Relaxed structures from a DFT study of P substituting for Si at the (103)[010] symmetric tilt grain boundary in C11b MoSi2

They can include metastable forms and reference structures, such as a clean host or a free molecule. Learned potentials proposed many of the starting structures, and made any amorphous part.

A slab (Mo60PSi119), relaxed in r2SCAN with the first 15 atoms held:
180
Lattice="8.0044 6.1925 0 -8.0044 6.1925 0 0 0 35.27" pbc="T T F"
Si -2.403 2.334 18.648
Si 0.799 2.334 18.648
Mo -4.004 4.343 18.646
Mo -0.802 4.343 18.646
Mo 2.4 4.343 18.646
Mo 5.601 4.343 18.646
Si -5.604 6.364 18.648
Si -2.403 6.364 18.648
Si 0.799 6.364 18.648
Si 4 6.364 18.648
Si 7.202 6.364 18.648
Si -4.004 8.526 18.648
Si -0.802 8.526 18.648
Si 2.4 8.526 18.648
Mo 0.799 10.535 18.646
Si -2.4 3.867 6.497
Si 0.802 3.867 6.497
Si 4.003 3.867 6.497
Si -0.799 10.059 6.497
Si 2.403 10.059 6.497
Mo -0.796 1.835 6.613
Si -7.204 6.068 6.578
Si -4.001 6.068 6.578
Si -0.8 6.068 6.578
Si 2.402 6.068 6.578
Si 5.604 6.068 6.579
Mo -5.599 8.027 6.613
Mo -2.397 8.027 6.613
Mo 0.805 8.027 6.613
Mo 4.007 8.027 6.613
Si -2.399 2.271 8.514
Si 0.802 2.271 8.514
Mo -4.003 4.355 8.529
Mo -0.801 4.355 8.529
Mo 2.401 4.355 8.529
Mo 5.603 4.355 8.529
Si -5.602 6.412 8.54
Si -2.4 6.413 8.541
Si 0.802 6.412 8.54
Si 4.003 6.413 8.541
Si 7.205 6.413 8.541
Si -4 8.463 8.514
Si -0.799 8.463 8.514
Si 2.403 8.463 8.514
Mo 0.8 10.548 8.529
Si -5.602 4.768 10.541
Si -2.401 4.768 10.541
Si 0.801 4.768 10.541
Si 4.003 4.768 10.541
Si -0.8 10.96 10.541
Mo 0.801 0.631 10.582
Si -0.8 2.689 10.563
Si 2.402 2.688 10.563
Mo -4.002 6.823 10.582
Mo -0.8 6.823 10.582
Mo 2.402 6.823 10.582
Mo 5.604 6.824 10.582
Si -2.401 8.881 10.563
Si 0.801 8.881 10.563
Si 4.003 8.881 10.563
Si -0.8 1.047 12.569
Mo -2.401 3.104 12.588
Mo 0.801 3.104 12.588
Mo 4.003 3.104 12.588
Si -4.002 5.16 12.593
Si -0.8 5.16 12.593
Si 2.402 5.16 12.593
Si 5.603 5.16 12.593
Si -5.602 7.24 12.569
Si -2.401 7.24 12.569
Si 0.801 7.24 12.569
Si 4.003 7.24 12.569
Mo -0.8 9.296 12.588
Mo 2.402 9.296 12.588
Si 0.801 11.353 12.593
Si 0.8 1.442 14.616
Si -4.002 3.527 14.589
Si -0.8 3.527 14.589
Si 2.402 3.527 14.589
Mo -5.603 5.584 14.613
Mo -2.401 5.584 14.613
Mo 0.801 5.584 14.613
Mo 4.003 5.584 14.613
Mo 7.204 5.584 14.613
Si -4.002 7.634 14.616
Si -0.8 7.634 14.616
Si 2.401 7.634 14.616
Si 5.603 7.635 14.616
Si -2.401 9.719 14.589
Si 0.801 9.719 14.589
Mo -0.799 1.863 16.629
Mo 2.402 1.863 16.629
Si -2.401 3.918 16.626
Si 0.8 3.919 16.626
Si 4.002 3.919 16.626
Si -7.204 5.997 16.627
Si -4.002 5.997 16.627
Si -0.8 5.997 16.627
Si 2.402 5.997 16.627
Si 5.603 5.997 16.627
Mo -2.4 8.055 16.629
Mo 0.802 8.055 16.629
Mo 4.003 8.055 16.629
Si -0.801 10.111 16.626
Si 2.401 10.111 16.625
Mo -0.805 1.862 20.661
Mo 2.397 1.863 20.663
Si -2.405 3.921 20.667
Si 0.798 3.921 20.668
Si 3.999 3.92 20.669
Si -7.208 5.998 20.668
Si -4.006 5.998 20.668
Si -0.803 5.999 20.668
Si 2.399 5.998 20.668
Si 5.6 5.997 20.668
Mo -2.406 8.055 20.663
Mo 0.796 8.055 20.663
Mo 3.997 8.055 20.661
Si -0.804 10.112 20.669
Si 2.397 10.113 20.668
Si 0.797 1.442 22.682
Si -4.007 3.525 22.701
Si -0.803 3.525 22.701
Si 2.399 3.525 22.705
Mo -5.606 5.586 22.685
Mo -2.405 5.586 22.684
Mo 0.797 5.586 22.685
Mo 3.998 5.583 22.685
Mo 7.201 5.583 22.685
Si -4.005 7.635 22.683
Si -0.804 7.635 22.683
Si 2.398 7.635 22.682
Si 5.6 7.633 22.679
Si -2.405 9.718 22.706
Si 0.797 9.717 22.705
Si -0.807 1.055 24.729
Mo -2.405 3.108 24.681
Mo 0.797 3.113 24.689
Mo 3.998 3.106 24.696
Si -4.008 5.17 24.699
Si -0.801 5.17 24.7
Si 2.4 5.17 24.707
Si 5.6 5.167 24.71
Si -5.608 7.247 24.734
Si 0.8 7.247 24.733
Si 4.002 7.248 24.729
Si -2.404 7.25 24.735
Mo -0.803 9.299 24.696
Mo 2.398 9.305 24.689
Si 0.795 11.362 24.707
Mo 0.801 0.649 26.743
Si -0.805 2.693 26.73
Si 2.395 2.708 26.728
Si -2.404 4.731 26.715
Mo 2.393 6.842 26.743
Mo 5.599 6.834 26.742
Si -2.405 8.896 26.744
Si 0.801 8.901 26.728
Si 4 8.886 26.729
Si -5.603 4.755 26.756
Si 0.796 4.754 26.757
Si 4 4.751 26.765
Mo -3.992 6.83 26.767
Mo -0.817 6.83 26.768
Si -0.804 10.943 26.765
Mo -3.986 4.335 28.629
Mo -0.82 4.335 28.63
Si -2.408 2.355 28.698
Si 0.797 2.363 28.694
Mo 2.385 4.333 28.655
P -2.402 6.245 28.741
Si -4.046 8.565 28.704
Si -0.766 8.566 28.703
Si 2.393 8.555 28.694
Mo -2.403 10.488 28.663
Mo 0.815 10.527 28.655
Si 4.016 6.33 28.791
Si 7.188 6.33 28.79
Si -5.619 6.387 28.775
Si 0.814 6.387 28.776

A slab (Mo60PSi119), relaxed in r2SCAN with the first 15 atoms held:
180
Lattice="8.0044 6.1925 0 -8.0044 6.1925 0 0 0 35.27" pbc="T T F"
Si -2.403 2.334 18.648
Si 0.799 2.334 18.648
Mo -4.004 4.343 18.646
Mo -0.802 4.343 18.646
Mo 2.4 4.343 18.646
Mo 5.601 4.343 18.646
Si -5.604 6.364 18.648
Si -2.403 6.364 18.648
Si 0.799 6.364 18.648
Si 4 6.364 18.648
Si 7.202 6.364 18.648
Si -4.004 8.526 18.648
Si -0.802 8.526 18.648
Si 2.4 8.526 18.648
Mo 0.799 10.535 18.646
Si -2.4 3.86 6.496
Si 0.802 3.86 6.496
Si 4.004 3.86 6.496
Si -0.799 10.052 6.496
Si 2.403 10.053 6.496
Mo -0.796 1.827 6.612
Si -7.203 6.062 6.578
Si -4.002 6.061 6.578
Si -0.8 6.061 6.578
Si 2.402 6.062 6.578
Si 5.604 6.061 6.578
Mo -5.599 8.02 6.612
Mo -2.397 8.02 6.612
Mo 0.805 8.02 6.612
Mo 4.007 8.02 6.612
Si -2.4 2.264 8.513
Si 0.802 2.264 8.513
Mo -4.003 4.349 8.529
Mo -0.801 4.349 8.529
Mo 2.401 4.349 8.529
Mo 5.603 4.349 8.529
Si -5.602 6.406 8.54
Si -2.4 6.406 8.54
Si 0.802 6.406 8.54
Si 4.003 6.406 8.54
Si 7.205 6.406 8.54
Si -4 8.457 8.513
Si -0.799 8.457 8.513
Si 2.403 8.457 8.513
Mo 0.8 10.541 8.529
Si -5.602 4.762 10.54
Si -2.401 4.762 10.54
Si 0.801 4.762 10.54
Si 4.003 4.762 10.54
Si -0.8 10.954 10.54
Mo 0.801 0.625 10.581
Si -0.8 2.683 10.563
Si 2.402 2.683 10.563
Mo -4.002 6.818 10.581
Mo -0.8 6.818 10.581
Mo 2.402 6.818 10.581
Mo 5.604 6.818 10.581
Si -2.401 8.876 10.563
Si 0.801 8.876 10.563
Si 4.003 8.876 10.563
Si -0.8 1.043 12.569
Mo -2.401 3.1 12.587
Mo 0.801 3.1 12.587
Mo 4.003 3.099 12.587
Si -4.002 5.156 12.593
Si -0.8 5.156 12.593
Si 2.402 5.156 12.593
Si 5.603 5.156 12.593
Si -5.603 7.235 12.569
Si -2.401 7.235 12.569
Si 0.801 7.235 12.569
Si 4.003 7.235 12.569
Mo -0.8 9.292 12.587
Mo 2.402 9.292 12.587
Si 0.801 11.348 12.593
Si 0.8 1.439 14.615
Si -4.002 3.524 14.589
Si -0.8 3.524 14.589
Si 2.402 3.524 14.589
Mo -5.603 5.58 14.612
Mo -2.401 5.581 14.612
Mo 0.801 5.581 14.612
Mo 4.002 5.58 14.612
Mo 7.204 5.58 14.612
Si -4.002 7.631 14.615
Si -0.8 7.631 14.615
Si 2.401 7.631 14.615
Si 5.603 7.631 14.615
Si -2.401 9.716 14.589
Si 0.801 9.716 14.589
Mo -0.799 1.861 16.63
Mo 2.402 1.861 16.629
Si -2.402 3.917 16.625
Si 0.8 3.917 16.625
Si 4.002 3.917 16.625
Si -7.204 5.995 16.627
Si -4.003 5.995 16.627
Si -0.8 5.995 16.627
Si 2.402 5.995 16.626
Si 5.603 5.995 16.627
Mo -2.401 8.053 16.63
Mo 0.802 8.053 16.63
Mo 4.004 8.053 16.628
Si -0.801 10.109 16.625
Si 2.402 10.109 16.625
Mo -0.805 1.861 20.664
Mo 2.398 1.863 20.662
Si -2.405 3.92 20.668
Si 0.797 3.921 20.668
Si 3.999 3.921 20.668
Si -7.206 5.998 20.667
Si -4.002 5.999 20.666
Si -0.804 5.999 20.668
Si 2.395 5.999 20.666
Si 5.599 5.998 20.667
Mo -2.404 8.056 20.665
Mo 0.794 8.056 20.665
Mo 3.996 8.056 20.662
Si -0.804 10.113 20.668
Si 2.398 10.113 20.668
Si 0.799 1.443 22.68
Si -4.006 3.525 22.704
Si -0.804 3.526 22.705
Si 2.398 3.525 22.704
Mo -5.605 5.586 22.682
Mo -2.404 5.585 22.685
Mo 0.796 5.585 22.685
Mo 3.997 5.586 22.682
Mo 7.201 5.584 22.688
Si -4.005 7.635 22.681
Si -0.804 7.638 22.687
Si 2.397 7.635 22.681
Si 5.598 7.636 22.68
Si -2.402 9.716 22.706
Si 0.794 9.716 22.706
Si -0.804 1.064 24.72
Mo -2.408 3.107 24.692
Mo 0.799 3.107 24.693
Mo 4.001 3.11 24.69
Si -4.004 5.168 24.706
Si -0.804 5.166 24.708
Si 2.396 5.168 24.706
Si 5.579 5.179 24.686
Si -5.604 7.248 24.734
Si -2.403 7.247 24.732
Si 0.796 7.247 24.732
Si 3.996 7.248 24.734
Mo -0.804 9.317 24.706
Mo 2.395 9.302 24.69
Si 0.817 11.371 24.686
Mo 0.775 0.621 26.737
Si -0.804 2.694 26.737
Si 2.398 2.695 26.736
Mo -4.011 6.833 26.746
Mo -0.805 6.83 26.734
Mo 2.402 6.832 26.746
Mo 5.619 6.814 26.737
Si -2.412 8.869 26.733
Si 0.804 8.869 26.733
Si 3.999 8.887 26.736
Si -5.595 4.743 26.753
Si -2.406 4.744 26.762
Si 0.801 4.744 26.762
Si 3.99 4.743 26.753
P -0.802 10.962 26.786
Mo -2.367 10.518 28.607
Mo 0.766 10.516 28.608
Si -2.417 2.345 28.701
Si 0.806 2.345 28.7
Mo -4.009 4.309 28.659
Mo -0.801 4.31 28.656
Mo 2.407 4.308 28.659
Si -0.806 8.511 28.717
Si -3.993 8.56 28.691
Si 2.382 8.559 28.692
Si -5.621 6.329 28.778
Si -2.398 6.34 28.784
Si 0.794 6.339 28.784
Si 4.017 6.33 28.779
Si 7.202 6.41 28.839
